Relaxed structures: Fm-3m Al(110) on P-3m1 Ti2O(01-11)

7 cells of Al(110) on 5 of Ti2O(01-11), with [1-11] along [10-1-1]; the film is strained by +1.9% and +0.6% in the plane and −0.7% along its normal. The learned potential PET-MAD placed the film on the substrate, for up to three pairs of terminations. DFT then relaxed up to 6 Å on each side of the interface, with the rest of the substrate held and the rest of the film rigid, and the same atoms of each slab alone.

The interface (Al63O30Ti60), relaxed in r2SCAN+rVV10:
153
Lattice="4.4222 5.4488 0 -10.3184 5.4488 0 0 0 38.4" pbc="T T F"
O 0.003 0.658 6.883
O -7.367 6.107 6.883
O -4.419 6.107 6.883
O -1.471 6.107 6.883
O 1.477 6.107 6.883
Ti -1.47 2.073 6.973
Ti 1.479 2.073 6.973
Ti -5.892 7.522 6.973
Ti -2.944 7.521 6.973
Ti 0.004 7.521 6.973
Ti -5.899 4.588 7.218
Ti -2.951 4.588 7.218
Ti -0.003 4.588 7.218
Ti 2.946 4.588 7.218
Ti -4.425 10.037 7.218
Ti 0.001 0.844 9.116
Ti -7.369 6.292 9.116
Ti -4.421 6.292 9.116
Ti -1.473 6.292 9.116
Ti 1.475 6.292 9.116
O -8.846 4.769 9.281
O -5.898 4.769 9.281
O -2.95 4.769 9.281
O -0.001 4.769 9.281
O 2.947 4.769 9.281
Ti -4.426 3.26 9.41
Ti -1.478 3.26 9.41
Ti 1.47 3.26 9.41
Ti -5.9 8.709 9.41
Ti -2.952 8.709 9.41
Ti -8.844 5.127 11.372
Ti -5.896 5.127 11.372
Ti -2.948 5.127 11.372
Ti 0 5.127 11.372
Ti 2.949 5.127 11.372
O -4.422 3.589 11.505
O -1.474 3.589 11.505
O 1.474 3.589 11.505
O -5.896 9.038 11.505
O -2.948 9.038 11.505
Ti -2.948 2.044 11.649
Ti 0 2.044 11.649
Ti -7.37 7.493 11.649
Ti -4.422 7.493 11.649
Ti -1.474 7.493 11.649
Ti -7.37 3.937 13.616
Ti -4.422 3.937 13.616
Ti -1.474 3.937 13.616
Ti 1.474 3.937 13.616
Ti -5.896 9.386 13.616
O -2.943 2.399 13.775
O -0.001 2.393 13.769
O -7.373 7.845 13.776
O -4.421 7.848 13.775
O -1.468 7.849 13.773
Ti -1.472 0.863 13.905
Ti -8.848 6.308 13.905
Ti -5.901 6.317 13.894
Ti -2.947 6.323 13.889
Ti 0.007 6.321 13.895
Ti -2.94 2.735 15.906
Ti -0.024 2.725 15.878
Ti -7.398 8.184 15.898
Ti -4.428 8.185 15.9
Ti -1.467 8.184 15.899
O -8.859 6.621 16.016
O -5.903 6.637 16.003
O -2.938 6.66 16.029
O -1.464 1.195 16.069
Ti -7.377 5.074 16.132
Ti -4.414 5.105 16.094
Ti -1.45 5.122 16.088
Ti 1.505 5.1 16.127
O 0.019 6.67 16.053
Ti -5.896 10.514 16.178
O -7.344 5.341 18.133
O -4.395 5.403 18.115
O -1.432 5.45 18.119
O 1.496 5.47 18.129
Ti -8.892 6.885 18.094
Ti -5.943 6.875 18.081
Ti -2.993 6.903 18.152
Ti -0.042 6.946 18.219
O -5.9 10.801 18.199
Ti -1.523 1.515 18.267
Ti 0.103 3.954 18.292
Ti -5.818 3.977 18.437
Ti -2.87 4.025 18.353
Ti 3.04 3.839 18.577
Ti -4.331 9.361 18.589
Al -0.029 0.455 20.419
Al -4.007 3.021 20.491
Al -1.238 3.572 20.532
Al -7.656 6.821 20.469
Al -4.948 7.425 20.467
Al -2.283 7.982 20.483
Al 1.378 4.685 20.61
Al -3.079 5.5 21.416
Al -5.805 4.948 21.523
Al -4.094 9.684 21.694
Al -0.454 6.29 21.774
Al -6.82 8.966 21.8
Al -2.118 1.543 21.896
Al 0.721 2.51 22.032
Al -4.966 7.231 23.134
Al -0.103 0.207 23.223
Al -3.975 3.268 23.164
Al -1.274 4.031 23.196
Al -7.649 6.447 23.176
Al -2.277 7.983 23.16
Al 1.497 4.822 23.271
Al -5.825 4.855 24.518
Al -3.13 5.639 24.507
Al -2.081 1.746 24.612
Al -0.403 6.42 24.572
Al -6.869 8.735 24.584
Al -4.131 9.52 24.556
Al 0.682 2.514 24.663
Al -0.162 0.182 25.968
Al -3.952 3.296 25.968
Al -1.215 4.074 25.968
Al 1.523 4.853 25.968
Al -7.743 6.41 25.968
Al -5.005 7.188 25.968
Al -2.268 7.966 25.968
Al -2.058 1.737 27.393
Al 0.68 2.515 27.393
Al -5.848 4.85 27.393
Al -3.111 5.629 27.393
Al -0.373 6.407 27.393
Al -6.901 8.742 27.393
Al -4.164 9.521 27.393
Al -0.164 0.179 28.745
Al -3.954 3.293 28.745
Al -1.216 4.071 28.745
Al 1.521 4.85 28.745
Al -7.744 6.406 28.745
Al -5.007 7.185 28.745
Al -2.269 7.963 28.745
Al -2.064 1.734 30.212
Al 0.674 2.513 30.212
Al -5.854 4.848 30.212
Al -3.117 5.626 30.212
Al -0.379 6.404 30.212
Al -6.907 8.74 30.212
Al -4.17 9.518 30.212
Al -0.167 0.175 31.498
Al -3.958 3.289 31.498
Al -1.22 4.067 31.498
Al 1.517 4.846 31.498
Al -7.748 6.402 31.498
Al -5.011 7.181 31.498
Al -2.273 7.959 31.498

The strained slab of Fm-3m Al(110) alone (Al63), relaxed in r2SCAN+rVV10:
63
Lattice="4.4222 5.4488 0 -10.3184 5.4488 0 0 0 25.6" pbc="T T F"
Al -0.142 0.199 7.25
Al -3.932 3.312 7.25
Al -1.194 4.091 7.25
Al 1.543 4.869 7.249
Al -7.722 6.426 7.25
Al -4.985 7.205 7.25
Al -2.247 7.983 7.25
Al -2.036 1.757 8.579
Al 0.701 2.535 8.579
Al -5.827 4.87 8.579
Al -3.089 5.649 8.579
Al -0.352 6.427 8.579
Al -6.88 8.762 8.579
Al -4.142 9.541 8.579
Al -0.141 0.201 9.993
Al -3.931 3.314 9.993
Al -1.193 4.093 9.993
Al 1.544 4.871 9.993
Al -7.721 6.428 9.993
Al -4.984 7.206 9.993
Al -2.246 7.985 9.993
Al -2.035 1.759 11.382
Al 0.703 2.537 11.382
Al -5.825 4.872 11.382
Al -3.088 5.651 11.382
Al -0.35 6.429 11.382
Al -6.878 8.764 11.382
Al -4.141 9.543 11.382
Al -0.138 0.203 12.795
Al -3.929 3.316 12.795
Al -1.191 4.095 12.795
Al 1.546 4.873 12.795
Al -7.719 6.43 12.795
Al -4.982 7.208 12.795
Al -2.244 7.987 12.795
Al -2.035 1.757 14.22
Al 0.703 2.536 14.22
Al -5.825 4.871 14.22
Al -3.087 5.649 14.22
Al -0.35 6.428 14.22
Al -6.878 8.763 14.22
Al -4.14 9.541 14.22
Al -0.14 0.2 15.573
Al -3.93 3.313 15.573
Al -1.193 4.092 15.573
Al 1.545 4.87 15.573
Al -7.721 6.427 15.573
Al -4.983 7.205 15.573
Al -2.246 7.984 15.573
Al -2.04 1.755 17.04
Al 0.697 2.533 17.04
Al -5.831 4.868 17.04
Al -3.093 5.647 17.04
Al -0.356 6.425 17.04
Al -6.884 8.76 17.04
Al -4.146 9.539 17.04
Al -0.144 0.196 18.325
Al -3.934 3.309 18.325
Al -1.197 4.088 18.325
Al 1.541 4.866 18.325
Al -7.725 6.423 18.325
Al -4.987 7.201 18.325
Al -2.25 7.98 18.325
